Relaxed structures: P21/m Ta2Se3(10-1) on Fm-3m Au(110)

2 cells of Ta2Se3(10-1) on 6 of Au(110), with [010] along [1-1-1]; the film is strained by +4.3% and +1.6% in the plane and −1.9% along its normal. The learned potential PET-MAD placed the film on the substrate, for up to three pairs of terminations. DFT then relaxed up to 6 Å on each side of the interface, with the rest of the substrate held and the rest of the film rigid, and the same atoms of each slab alone.

The strained slab of P21/m Ta2Se3(10-1) alone (24 Se and 16 Ta atoms), relaxed in r2SCAN+rVV10:
40
Lattice="5.8147 4.1116 0 -5.8147 8.2232 0 0 0 23.04" pbc="T T F"
Se 0.03 9.165 6.761
Se 5.417 4.616 6.91
Se 2.512 2.512 6.98
Se -2.81 7.017 7.077
Se 0.416 5.575 7.286
Se 3.277 7.617 7.296
Ta -0.016 3.059 7.783
Ta 2.902 5.101 7.787
Ta -4.145 8.582 8.503
Ta -0.96 10.719 8.493
Ta -0.709 7.624 8.676
Ta 1.71 9.462 8.669
Ta 0.9 4.862 9.778
Ta 3.79 6.904 9.779
Se 0.496 2.313 10.129
Se 3.433 4.356 10.126
Se -2.149 9.107 10.116
Se 0.767 11.162 10.306
Se -1.704 5.473 10.387
Se 1.214 7.512 10.465
Se 0.97 4.755 12.765
Se 3.878 6.81 12.765
Se 1.365 1.112 12.871
Se 4.272 3.168 12.871
Se -1.287 7.947 13.023
Se 1.62 10.003 13.023
Ta -1.648 5.376 13.358
Ta 1.26 7.432 13.358
Ta 0.245 2.697 14.492
Ta 3.152 4.753 14.492
Ta -2.662 9.887 14.601
Ta 0.246 11.943 14.601
Ta -0.778 7.236 15.357
Ta 2.129 9.292 15.357
Se -1.188 4.728 15.882
Se 1.72 6.784 15.882
Se -3.319 7.736 16.132
Se -0.412 9.792 16.132
Se 2.037 3.247 16.256
Se 4.944 5.303 16.256
